Relaxed surfaces of BiSbCu2S2Se2 (Pmn21)

Miller indices refer to the conventional cell with roughly a = 3.9 Å, b = 6.2 Å, c = 14.6 Å. A slab's termination, or an adsorbate's site, needn't be the most stable one. Unless it was free, the lattice is the bulk crystal's, which may come from another functional.

A (001) slab (2 Bi, 4 Cu, 4 S, 2 Sb and 4 Se atoms), relaxed in r2SCAN+D4 with the first 8 atoms held:
16
Lattice="3.9118 0 0 0 6.2735 0 0 0 27.1356" pbc="T T F"
Bi 0 6.126 10.722
S 0 2.349 11.288
Cu 1.956 3.008 12.258
Se 1.956 5.398 12.529
Se 1.956 2.279 14.607
Cu 1.956 6.16 14.846
S 0 5.411 15.77
Sb 0 3.022 16.332
Se 0 3.952 7.108
Cu 0 6.211 7.783
S 1.956 0.894 8.165
Sb 1.956 3.264 8.82
Bi 1.956 0.161 18.233
S 1.956 3.931 18.788
Cu 0 2.98 19.166
Se 0 0.788 20.045

A (100) slab (6 Bi, 12 Cu, 12 S, 6 Sb and 12 Se atoms), relaxed in r2SCAN+D4 with the first 16 atoms held:
48
Lattice="6.2735 0 0 0 14.753 0 0 0 24.2396" pbc="T T F"
Cu 3.008 2.397 11.142
Se 5.398 2.669 11.142
Se 2.279 4.746 11.142
Cu 6.16 4.985 11.142
Bi 0.148 8.238 11.142
S 3.924 8.804 11.142
S 0.863 13.286 11.142
Sb 3.251 13.848 11.142
Bi 6.126 0.861 13.098
S 2.349 1.427 13.098
S 5.411 5.909 13.098
Sb 3.022 6.471 13.098
Cu 3.265 9.774 13.098
Se 0.876 10.045 13.098
Se 3.994 12.122 13.098
Cu 0.114 12.362 13.098
Se 5.436 2.567 6.999
Se 2.281 4.828 7.189
S 3.72 8.715 7.298
S 0.675 13.326 7.281
Bi 6.06 7.975 7.408
Sb 2.887 14.086 7.481
Cu 3.316 2.844 7.966
Cu 0.084 4.496 7.972
Bi 5.931 0.896 8.983
Sb 2.829 6.483 9.045
S 2.313 1.287 9.147
Se 0.755 9.979 9.087
S 5.364 6.021 9.191
Cu 3.17 9.791 9.228
Se 3.888 12.176 9.163
Cu 0.035 12.341 9.234
Cu 3.104 2.414 15.012
Cu 6.238 4.965 15.006
S 0.91 13.398 15.049
Se 2.385 4.799 15.077
S 3.96 8.663 15.093
Se 5.519 2.602 15.152
Sb 3.444 13.859 15.195
Bi 0.343 8.273 15.257
Cu 2.958 10.221 16.274
Cu 6.19 11.872 16.268
Bi 0.213 0.599 16.832
Sb 3.386 6.71 16.759
S 2.554 1.338 16.942
S 5.599 5.949 16.959
Se 3.992 12.204 17.051
Se 0.837 9.943 17.241

A (105) slab (10 Bi, 20 Cu, 20 S, 10 Sb and 20 Se atoms), relaxed in r2SCAN+D4 with the first 24 atoms held:
80
Lattice="6.2735 0 0 0 24.4992 0 0 0 25.0154" pbc="T T F"
Se 0.876 6.049 10.532
Se 5.398 18.299 10.532
S 3.924 3.74 10.719
S 2.349 15.99 10.719
S 0.863 9.562 11.941
S 5.411 21.812 11.941
Se 3.994 7.3 12.19
Se 2.279 19.55 12.19
Cu 0.114 7.444 12.381
Sb 3.251 9.9 12.39
Cu 6.16 19.694 12.381
Sb 3.022 22.15 12.39
Bi 0.148 0.276 12.622
Bi 6.126 12.526 12.622
Cu 3.265 2.763 12.671
Cu 3.008 15.012 12.671
Se 0.876 2.926 12.887
Se 5.398 15.176 12.887
S 3.924 0.617 13.074
S 2.349 12.867 13.074
S 0.863 6.439 14.297
S 5.411 18.689 14.297
Se 3.994 4.177 14.546
Se 2.279 16.427 14.546
S 5.469 3.494 7.305
S 0.805 15.743 7.305
Se 2.365 1.26 7.583
Se 3.908 13.509 7.583
Se 0.745 9.313 7.825
Se 5.528 21.563 7.825
Bi 0.229 6.741 7.902
Bi 6.045 18.991 7.902
Cu 0.065 1.582 8.079
Sb 3.254 3.833 8.11
Cu 6.208 13.831 8.079
Sb 3.02 16.083 8.11
S 3.955 6.763 8.301
S 2.319 19.013 8.301
Cu 2.852 8.64 8.508
Cu 3.421 20.89 8.508
S 5.426 0.291 9.645
S 0.847 12.541 9.645
Se 4.019 10.27 9.804
Se 2.254 22.52 9.804
Cu 0.168 10.328 9.911
Cu 6.106 22.578 9.911
Sb 3.007 0.566 10.034
Sb 3.267 12.816 10.034
Bi 0.208 3.402 10.256
Cu 3.276 5.943 10.31
Bi 6.065 15.651 10.256
Cu 2.998 18.192 10.31
Cu 0.124 4.269 14.76
Sb 3.303 6.769 14.781
Cu 6.15 16.518 14.76
Sb 2.97 19.018 14.781
Bi 6.15 9.526 15.016
Bi 0.123 21.775 15.016
Cu 3.001 12.104 15.101
Cu 3.273 24.354 15.101
S 2.411 9.877 15.31
Se 5.4 12.152 15.264
S 3.863 22.126 15.31
Se 0.874 24.401 15.264
Cu 6.008 1.58 16.5
Cu 0.266 13.83 16.5
S 0.896 3.409 16.733
S 5.377 15.659 16.733
Cu 3.313 8.564 16.857
Cu 2.96 20.814 16.857
Bi 0.118 6.308 17.05
Bi 6.155 18.558 17.05
Se 3.88 0.939 17.138
Sb 3.353 3.405 17.084
Se 2.393 13.189 17.138
Sb 2.92 15.655 17.084
Se 5.543 8.94 17.59
Se 0.73 21.19 17.59
S 2.48 6.664 17.698
S 3.793 18.913 17.698

A (103) slab (8 Bi, 16 Cu, 16 S, 8 Sb and 16 Se atoms), relaxed in r2SCAN+D4 with the first 32 atoms held:
64
Lattice="6.2735 0 0 0 18.8514 0 0 0 25.2553" pbc="T T F"
Cu 3.265 5.214 10.291
Cu 3.008 14.64 10.291
Se 0.876 5.426 10.46
Se 5.398 14.852 10.46
Bi 0.148 2.794 10.866
S 0.863 9.18 10.947
Bi 6.126 12.22 10.866
S 5.411 18.606 10.947
S 3.924 3.237 11.218
S 2.349 12.663 11.218
Sb 3.022 0.194 11.297
Sb 3.251 9.619 11.297
Se 3.994 7.052 11.753
Se 2.279 16.477 11.753
Cu 0.114 7.239 11.903
Cu 6.16 16.665 11.903
Cu 3.265 2.779 13.353
Cu 3.008 12.204 13.353
Se 0.876 2.991 13.522
Se 5.398 12.416 13.522
Bi 0.148 0.359 13.927
Bi 6.126 9.784 13.927
S 0.863 6.745 14.008
S 5.411 16.17 14.008
S 3.924 0.802 14.279
S 2.349 10.227 14.279
Sb 3.251 7.184 14.358
Sb 3.022 16.61 14.358
Se 3.994 4.617 14.815
Se 2.279 14.042 14.815
Cu 0.114 4.804 14.964
Cu 6.16 14.23 14.964
Se 0.748 8.083 7.143
Se 5.525 17.508 7.143
Bi 0.233 5.588 7.758
Bi 6.04 15.014 7.758
S 5.534 2.343 8.046
Cu 2.876 7.656 7.974
S 0.74 11.769 8.046
Cu 3.397 17.082 7.974
S 3.954 5.746 8.167
S 2.32 15.172 8.167
Sb 3.302 2.926 8.567
Sb 2.972 12.352 8.567
Se 2.303 0.216 8.765
Cu 6.147 0.246 8.831
Se 3.971 9.641 8.765
Cu 0.126 9.671 8.831
Cu 3.243 0.374 16.409
Cu 3.031 9.8 16.409
Se 0.833 0.383 16.571
Se 5.44 9.809 16.571
Bi 0.142 7.105 16.809
Bi 6.132 16.531 16.809
S 0.887 4.264 17.075
S 2.513 7.691 17.133
S 5.386 13.689 17.075
S 3.76 17.117 17.133
Cu 6.039 2.392 17.266
Cu 0.235 11.817 17.266
Sb 3.339 4.409 17.444
Sb 2.934 13.835 17.444
Se 3.88 2.021 18.03
Se 2.393 11.446 18.03
